Relaxed crystal structures

LaCdAsSe (P3m1), relaxed in r2SCAN+rVV10:
{"group": "P3m1", "cell": {"a": 4.39, "c": 6.926}, "sites": [["La", "1a", 0, 0, 0], ["Se", "1b", "1/3", "2/3", 0.2268], ["Cd", "1b", "1/3", "2/3", 0.6065], ["As", "1c", "2/3", "1/3", 0.7488]]}

YCdAsSe (C2/m), relaxed in r2SCAN+rVV10:
{"group": "C2/m", "cell": {"a": 7.292, "b": 12.963, "c": 13.592, "beta": 99.63}, "sites": [["Y", "4g", 0, 0.3436, 0], ["Y", "8j", 0.422, 0.3382, 0.2381], ["Se", "4i", 0.718, 0, 0.1158], ["Se", "8j", 0.7086, 0.3127, 0.1188], ["As", "4i", 0.13, 0, 0.356], ["As", "8j", 0.1197, 0.334, 0.3551], ["Cd", "4i", 0.8109, 0, 0.4281], ["Cd", "8j", 0.8079, 0.331, 0.4311]]}

YCdAsSe (P-3), relaxed in r2SCAN+rVV10:
{"group": "P-3", "cell": {"a": 7.37, "c": 13.318}, "sites": [["Y", "2d", "1/3", "2/3", 0.9705], ["Y", "2d", "1/3", "2/3", 0.2464], ["Y", "2c", 0, 0, 0.2239], ["Se", "6g", 0.6468, 0.6791, 0.1137], ["As", "6g", 0.3338, 0.3301, 0.3542], ["Cd", "6g", 0.6674, 0.6693, 0.4299]]}

LaCdAsSe (Pmmn), relaxed in r2SCAN+rVV10:
{"group": "Pmmn", "origin": 2, "cell": {"a": 4.173, "b": 4.51, "c": 11.414}, "sites": [["La", "2a", 0.25, 0.25, 0.1604], ["Se", "2a", 0.25, 0.25, 0.8941], ["Cd", "2a", 0.25, 0.25, 0.5177], ["As", "2b", 0.25, 0.75, 0.6434]]}

AcCdAsSe (Pmmn), relaxed in r2SCAN+rVV10:
{"group": "Pmmn", "origin": 2, "cell": {"a": 4.278, "b": 4.589, "c": 11.675}, "sites": [["Ac", "2a", 0.25, 0.25, 0.1644], ["Se", "2a", 0.25, 0.25, 0.8942], ["Cd", "2a", 0.25, 0.25, 0.5158], ["As", "2b", 0.25, 0.75, 0.6367]]}

AcCdAsSe (I-4m2), relaxed in r2SCAN+rVV10:
{"group": "I-4m2", "cell": {"a": 4.403, "c": 23.525}, "sites": [["Ac", "4f", 0, 0.5, 0.083], ["Se", "4f", 0, 0.5, 0.9488], ["As", "4e", 0, 0, 0.1809], ["Cd", "2c", 0, 0.5, 0.25], ["Cd", "2d", 0, 0.5, 0.75]]}

AcCdSbSe (Pmmn), relaxed in r2SCAN+rVV10:
{"group": "Pmmn", "origin": 2, "cell": {"a": 4.391, "b": 4.63, "c": 12.4}, "sites": [["Ac", "2a", 0.25, 0.25, 0.1514], ["Se", "2a", 0.25, 0.25, 0.8989], ["Cd", "2a", 0.25, 0.25, 0.5111], ["Sb", "2b", 0.25, 0.75, 0.6442]]}

Ca8Cd7As6Se6 (Pm), relaxed in r2SCAN+rVV10:
{"group": "Pm", "cell": {"a": 7.489, "b": 4.315, "c": 21.172, "beta": 96.9}, "sites": [["As", "1a", 0, 0, 0], ["As", "1b", 0.4945, 0.5, 0.0003], ["Cd", "1a", 0.6854, 0, 0.0529], ["Cd", "1a", 0.0679, 0, 0.13], ["Cd", "1b", 0.5258, 0.5, 0.14], ["As", "1a", 0.7288, 0, 0.1788], ["As", "1b", 0.2178, 0.5, 0.1831], ["Ca", "1a", 0.4123, 0, 0.2623], ["Ca", "1b", 0.9208, 0.5, 0.2618], ["Se", "1a", 0.109, 0, 0.3426], ["Se", "1b", 0.6121, 0.5, 0.3413], ["Ca", "1a", 0.8034, 0, 0.4199], ["Ca", "1b", 0.304, 0.5, 0.42], ["Se", "1a", 0.4978, 0, 0.5001], ["Se", "1b", 0.9975, 0.5, 0.5001], ["Ca", "1a", 0.1901, 0, 0.578], ["Ca", "1b", 0.6916, 0.5, 0.5784], ["Se", "1a", 0.8858, 0, 0.6584], ["Se", "1b", 0.3837, 0.5, 0.6582], ["Ca", "1a", 0.5769, 0, 0.7357], ["Ca", "1b", 0.0791, 0.5, 0.7367], ["As", "1a", 0.2735, 0, 0.8215], ["As", "1b", 0.7719, 0.5, 0.8163], ["Cd", "1a", 0.9481, 0, 0.8622], ["Cd", "1b", 0.4613, 0.5, 0.8643], ["Cd", "1a", 0.3067, 0, 0.9553], ["Cd", "1b", 0.8276, 0.5, 0.9558]]}

Ca11LaCd10As9Se9 (Cm), relaxed in r2SCAN+rVV10:
{"group": "Cm", "cell": {"a": 7.48, "b": 12.951, "c": 21.145, "beta": 96.77}, "sites": [["As", "2a", 0, 0, 0], ["As", "4b", -0.0074, 0.331, 0.0003], ["Cd", "2a", 0.6787, 0, 0.0498], ["Cd", "2a", 0.0616, 0, 0.1276], ["Cd", "4b", 0.0245, 0.3222, 0.1282], ["As", "2a", 0.7242, 0, 0.1768], ["As", "4b", 0.7195, 0.332, 0.1809], ["La", "2a", 0.413, 0, 0.2552], ["Ca", "4b", 0.4157, 0.3327, 0.2599], ["Se", "2a", 0.1072, 0, 0.3423], ["Se", "4b", 0.1108, 0.3338, 0.3425], ["Ca", "2a", 0.8032, 0, 0.4224], ["Ca", "4b", 0.8026, 0.3333, 0.422], ["Se", "2a", 0.4953, 0, 0.5006], ["Se", "4b", 0.4958, 0.3332, 0.5006], ["Ca", "2a", 0.1891, 0, 0.5805], ["Ca", "4b", 0.1889, 0.3334, 0.5805], ["Se", "2a", 0.8816, 0, 0.6589], ["Se", "4b", 0.8819, 0.3334, 0.659], ["Ca", "2a", 0.5751, 0, 0.7387], ["Ca", "4b", 0.5751, 0.3333, 0.7387], ["As", "2a", 0.2676, 0, 0.8201], ["As", "4b", 0.2697, 0.3326, 0.8204], ["Cd", "2a", 0.9489, 0, 0.8643], ["Cd", "4b", 0.9511, 0.3343, 0.8645], ["Cd", "2a", 0.3162, 0, 0.9595], ["Cd", "4b", 0.3141, 0.3338, 0.9596]]}

K3La2Cd4As3Se4 (P-3m1), relaxed in r2SCAN:
{"group": "P-3m1", "cell": {"a": 4.47, "c": 27.249}, "sites": [["As", "1a", 0, 0, 0], ["Cd", "2d", "1/3", "2/3", 0.0428], ["Cd", "2c", 0, 0, 0.1192], ["As", "2d", "1/3", "2/3", 0.1406], ["K", "2d", "1/3", "2/3", 0.7774], ["Se", "2c", 0, 0, 0.3021], ["La", "2d", "1/3", "2/3", 0.3612], ["Se", "2d", "1/3", "2/3", 0.5796], ["K", "1b", 0, 0, 0.5]]}

Na2La2Cd4As2Se3S2 (R3m), relaxed in r2SCAN:
{"group": "R3m", "cell": {"a": 4.36, "c": 74.12}, "sites": [["La", "3a", 0, 0, 0], ["S", "3a", 0, 0, 0.3524], ["Cd", "3a", 0, 0, 0.3867], ["As", "3a", 0, 0, 0.7358], ["Cd", "3a", 0, 0, 0.0853], ["As", "3a", 0, 0, 0.1212], ["Cd", "3a", 0, 0, 0.4574], ["Cd", "3a", 0, 0, 0.1576], ["S", "3a", 0, 0, 0.5029], ["Na", "3a", 0, 0, 0.8601], ["Se", "3a", 0, 0, 0.2171], ["La", "3a", 0, 0, 0.573], ["Se", "3a", 0, 0, 0.9286], ["Na", "3a", 0, 0, 0.2868], ["Se", "3a", 0, 0, 0.6439]]}

NaCa6LaCd7As6Se6 (Pm), relaxed in r2SCAN+rVV10:
{"group": "Pm", "cell": {"a": 7.518, "b": 4.343, "c": 21.199, "beta": 96.9}, "sites": [["As", "1a", 0, 0, 0], ["As", "1b", 0.4925, 0.5, 0.0009], ["Cd", "1a", 0.6845, 0, 0.0503], ["Cd", "1a", 0.063, 0, 0.1276], ["Cd", "1b", 0.5258, 0.5, 0.1359], ["As", "1a", 0.7289, 0, 0.1777], ["As", "1b", 0.2142, 0.5, 0.1811], ["La", "1a", 0.4144, 0, 0.263], ["Ca", "1b", 0.9184, 0.5, 0.2674], ["Se", "1a", 0.1118, 0, 0.3416], ["Se", "1b", 0.6052, 0.5, 0.34], ["Na", "1a", 0.809, 0, 0.4272], ["Ca", "1b", 0.2995, 0.5, 0.4268], ["Se", "1a", 0.4918, 0, 0.5023], ["Se", "1b", 1.0039, 0.5, 0.5043], ["Ca", "1a", 0.1865, 0, 0.5777], ["Ca", "1b", 0.6932, 0.5, 0.5753], ["Se", "1a", 0.884, 0, 0.6606], ["Se", "1b", 0.3855, 0.5, 0.6612], ["Ca", "1a", 0.5758, 0, 0.7337], ["Ca", "1b", 0.0768, 0.5, 0.7343], ["As", "1a", 0.2732, 0, 0.8227], ["As", "1b", 0.7717, 0.5, 0.8187], ["Cd", "1a", 0.9474, 0, 0.86], ["Cd", "1b", 0.4582, 0.5, 0.8621], ["Cd", "1a", 0.3055, 0, 0.9543], ["Cd", "1b", 0.8281, 0.5, 0.9552]]}

Ca8Cd7As6Se6 (Cm), relaxed in r2SCAN:
{"group": "Cm", "cell": {"a": 7.47, "b": 12.937, "c": 14.187, "beta": 100.1}, "sites": [["Ca", "2a", 0, 0, 0], ["Ca", "4b", -0.0019, 0.334, 0], ["Se", "2a", 0.7015, 0, 0.12], ["Se", "4b", 0.7074, 0.3353, 0.1199], ["Cd", "2a", 0.4106, 0, 0.2351], ["Ca", "4b", 0.4117, 0.3333, 0.2385], ["As", "2a", 0.1266, 0, 0.3591], ["As", "4b", 0.1145, 0.3374, 0.3591], ["Cd", "2a", 0.8139, 0, 0.4301], ["Cd", "4b", 0.8063, 0.3308, 0.43], ["Cd", "2a", 0.1904, 0, 0.5658], ["Cd", "4b", 0.1859, 0.3349, 0.5657], ["As", "2a", 0.8793, 0, 0.6354], ["As", "4b", 0.8763, 0.3324, 0.6353], ["Ca", "2a", 0.5855, 0, 0.7593], ["Ca", "4b", 0.5852, 0.3332, 0.7598], ["Se", "2a", 0.2922, 0, 0.8792], ["Se", "4b", 0.2919, 0.3335, 0.8799]]}

NaCa3La3Cd6As6Se5 (P3m1), relaxed in r2SCAN:
{"group": "P3m1", "cell": {"a": 4.393, "c": 38.812}, "sites": [["La", "1a", 0, 0, 0], ["As", "1b", "1/3", "2/3", 0.0425], ["Cd", "1c", "2/3", "1/3", 0.0718], ["As", "1c", "2/3", "1/3", 0.1386], ["Cd", "1a", 0, 0, 0.1486], ["Cd", "1c", "2/3", "1/3", 0.2093], ["As", "1a", 0, 0, 0.2348], ["Ca", "1b", "1/3", "2/3", 0.2742], ["Se", "1c", "2/3", "1/3", 0.3228], ["La", "1a", 0, 0, 0.3681], ["As", "1b", "1/3", "2/3", 0.4105], ["Cd", "1c", "2/3", "1/3", 0.4399], ["As", "1c", "2/3", "1/3", 0.5067], ["Cd", "1a", 0, 0, 0.5165], ["Cd", "1c", "2/3", "1/3", 0.5773], ["As", "1a", 0, 0, 0.6028], ["Ca", "1b", "1/3", "2/3", 0.6422], ["Se", "1c", "2/3", "1/3", 0.6908], ["La", "1a", 0, 0, 0.7363], ["Se", "1b", "1/3", "2/3", 0.7758], ["Na", "1c", "2/3", "1/3", 0.8298], ["Se", "1a", 0, 0, 0.8694], ["Ca", "1b", "1/3", "2/3", 0.9054], ["Se", "1c", "2/3", "1/3", 0.9549]]}

LuCdAsSe (P3m1), relaxed in r2SCAN+rVV10:
{"group": "P3m1", "cell": {"a": 4.131, "c": 6.873}, "sites": [["Lu", "1a", 0, 0, 0], ["Se", "1b", "1/3", "2/3", 0.2144], ["Cd", "1b", "1/3", "2/3", 0.5941], ["As", "1c", "2/3", "1/3", 0.7676]]}

LuCdAsSe (P63mc), relaxed in r2SCAN+rVV10:
{"group": "P6_3mc", "cell": {"a": 4.132, "c": 13.747}, "sites": [["Lu", "2b", "1/3", "2/3", 0], ["Se", "2a", 0, 0, 0.1074], ["Cd", "2a", 0, 0, 0.2972], ["As", "2b", "1/3", "2/3", 0.3841]]}

LuCdAsSe (Pnma), relaxed in r2SCAN+rVV10:
{"group": "Pnma", "cell": {"a": 13.845, "b": 4.162, "c": 6.768}, "sites": [["Lu", "4c", 0.1309, 0.25, 1.0276], ["Cd", "4c", 0.9254, 0.25, 0.3853], ["As", "4c", 0.9678, 0.25, 0.7667], ["Se", "4c", 0.7678, 0.25, 0.1633]]}
